Relaxed crystal structures

BaCrSi4O10 (P4/ncc), relaxed in r2SCAN+U:
{"group": "P4/ncc", "origin": 2, "cell": {"a": 7.547, "c": 16.188}, "sites": [["Ba", "4b", 0.75, 0.25, 0], ["Cr", "4c", 0.25, 0.25, 0.0922], ["Si", "16g", 0.0174, 0.0664, 0.3456], ["O", "8f", 0.5285, 0.4715, 0.25], ["O", "16g", 0.0035, 0.2206, 0.8631], ["O", "16g", 0.0235, 0.1138, 0.0903]]}

CuGaCr4O8 (F-43m), relaxed in r2SCAN+U:
{"group": "F-43m", "cell": {"a": 8.316}, "sites": [["Cu", "4a", 0, 0, 0], ["Ga", "4d", 0.75, 0.75, 0.75], ["Cr", "16e", 0.373, 0.373, 0.373], ["O", "16e", 0.1389, 0.1389, 0.1389], ["O", "16e", 0.6191, 0.6191, 0.6191]]}

Li2Cr3RuO8 (P4332), relaxed in r2SCAN+U:
{"group": "P4_332", "cell": {"a": 8.316}, "sites": [["Li", "8c", -0.0047, -0.0047, -0.0047], ["Ru", "4b", 0.625, 0.625, 0.625], ["Cr", "12d", 0.125, 0.3749, 0.8751], ["O", "8c", 0.3902, 0.3902, 0.3902], ["O", "24e", 0.1337, 0.8645, 0.1387]]}

Mn3Al4Cr2O12 (I41/amd), relaxed in r2SCAN+U:
{"group": "I4_1/amd", "origin": 2, "cell": {"a": 5.847, "c": 24.954}, "sites": [["Mn", "4a", 0, 0.75, 0.125], ["Mn", "8e", 0, 0.25, 0.2076], ["Cr", "8c", 0, 0, 0], ["Al", "16h", 0, 0.0011, 0.3343], ["O", "16h", 0, 0.9792, 0.2581], ["O", "16h", 0, 0.0363, 0.0801], ["O", "16h", 0, 0.0328, 0.4107]]}

Li2Cr3VO8 (P4332), relaxed in r2SCAN+U:
{"group": "P4_332", "cell": {"a": 8.234}, "sites": [["Li", "8c", -0.0042, -0.0042, -0.0042], ["V", "4b", 0.625, 0.625, 0.625], ["Cr", "12d", 0.125, 0.373, 0.877], ["O", "8c", 0.3896, 0.3896, 0.3896], ["O", "24e", 0.1301, 0.8664, 0.1464]]}

Mn4Al5Cr3O16 (P2), relaxed in r2SCAN+U:
{"group": "P2", "cell": {"a": 5.84, "b": 5.893, "c": 8.29, "beta": 90.63}, "sites": [["Cr", "1a", 0, 0.25, 0], ["Cr", "2e", 0.7453, -0.011, 0.2516], ["Al", "1b", 0, 0.731, 0.5], ["Al", "1c", 0.5, 0.2495, 0], ["Al", "1d", 0.5, 0.7311, 0.5], ["Al", "2e", 0.7455, 0.4904, 0.2521], ["Mn", "2e", 0.2507, 0.2356, 0.378], ["Mn", "2e", 0.2454, 0.7449, 0.1252], ["O", "2e", 0.9638, 0.2496, 0.2398], ["O", "2e", 0.7496, 0.9452, 0.4918], ["O", "2e", 0.0324, 0.7299, 0.7306], ["O", "2e", 0.2591, 0.0298, 0.9882], ["O", "2e", 0.5256, 0.2498, 0.2318], ["O", "2e", 0.7493, 0.5176, 0.4833], ["O", "2e", 0.4745, 0.7296, 0.7297], ["O", "2e", 0.2593, 0.469, 0.9792]]}

Mn4Al5Cr3O16 (P2), relaxed in r2SCAN:
{"group": "P2", "cell": {"a": 5.822, "b": 5.878, "c": 8.271, "beta": 90.65}, "sites": [["Cr", "1a", 0, 0.25, 0], ["Cr", "2e", 0.7455, -0.0112, 0.2513], ["Al", "1b", 0, 0.7314, 0.5], ["Al", "1c", 0.5, 0.2495, 0], ["Al", "1d", 0.5, 0.7315, 0.5], ["Al", "2e", 0.7457, 0.4903, 0.252], ["Mn", "2e", 0.2511, 0.2353, 0.3784], ["Mn", "2e", 0.2449, 0.7455, 0.125], ["O", "2e", 0.9651, 0.2493, 0.2402], ["O", "2e", 0.7497, 0.946, 0.4919], ["O", "2e", 0.0316, 0.73, 0.731], ["O", "2e", 0.2589, 0.0289, 0.9884], ["O", "2e", 0.525, 0.2497, 0.232], ["O", "2e", 0.7493, 0.5172, 0.4836], ["O", "2e", 0.4753, 0.7299, 0.7304], ["O", "2e", 0.259, 0.4696, 0.9797]]}

Mn4Al5Cr3O16 (P2/m), relaxed in r2SCAN+U:
{"group": "P2/m", "cell": {"a": 5.923, "b": 5.79, "c": 8.317, "beta": 89.31}, "sites": [["Cr", "1a", 0, 0, 0], ["Cr", "1d", 0.5, 0, 0], ["Cr", "1f", 0, 0.5, 0.5], ["Al", "1h", 0.5, 0.5, 0.5], ["Al", "4o", 0.2541, 0.2507, 0.7478], ["Mn", "2m", 0.246, 0, 0.3726], ["Mn", "2n", 0.7492, 0.5, 0.8703], ["O", "2m", 0.9597, 0, 0.2412], ["O", "2m", 0.534, 0, 0.2398], ["O", "2n", 0.4702, 0.5, 0.731], ["O", "2n", 0.0403, 0.5, 0.7391], ["O", "4o", 0.2592, 0.2792, 0.5181], ["O", "4o", 0.7496, 0.7719, 0.0228]]}

Mn4Al5Cr3O16 (Pm), relaxed in r2SCAN+U:
{"group": "Pm", "cell": {"a": 5.926, "b": 5.82, "c": 8.301, "beta": 90.69}, "sites": [["Cr", "1a", 0, 0, 0.005], ["Cr", "1a", 0.4932, 0, 0.0065], ["Cr", "1b", 0.0028, 0.5, 0.4973], ["Mn", "1b", 0.5026, 0.5, 0.5036], ["Al", "2c", 0.2448, 0.2485, 0.7526], ["Al", "2c", 0.7518, 0.2558, 0.2557], ["Al", "1a", 0.2432, 0, 0.3821], ["Mn", "1a", 0.7462, 0, 0.6301], ["Mn", "1b", 0.7454, 0.5, 0.8791], ["Mn", "1b", 0.2551, 0.5, 0.1284], ["O", "1a", 0.9886, 0, 0.2514], ["O", "1a", 0.0308, 0, 0.7679], ["O", "1a", 0.5075, 0, 0.258], ["O", "1a", 0.4614, 0, 0.7673], ["O", "1b", 0.4493, 0.5, 0.7536], ["O", "1b", 0.546, 0.5, 0.2502], ["O", "1b", 0.0315, 0.5, 0.7374], ["O", "1b", 0.9697, 0.5, 0.2599], ["O", "2c", 0.2376, 0.2415, 0.5156], ["O", "2c", 0.7697, 0.2638, 0.4768], ["O", "2c", 0.7479, 0.221, 0.0314], ["O", "2c", 0.2456, 0.2244, 0.9824]]}
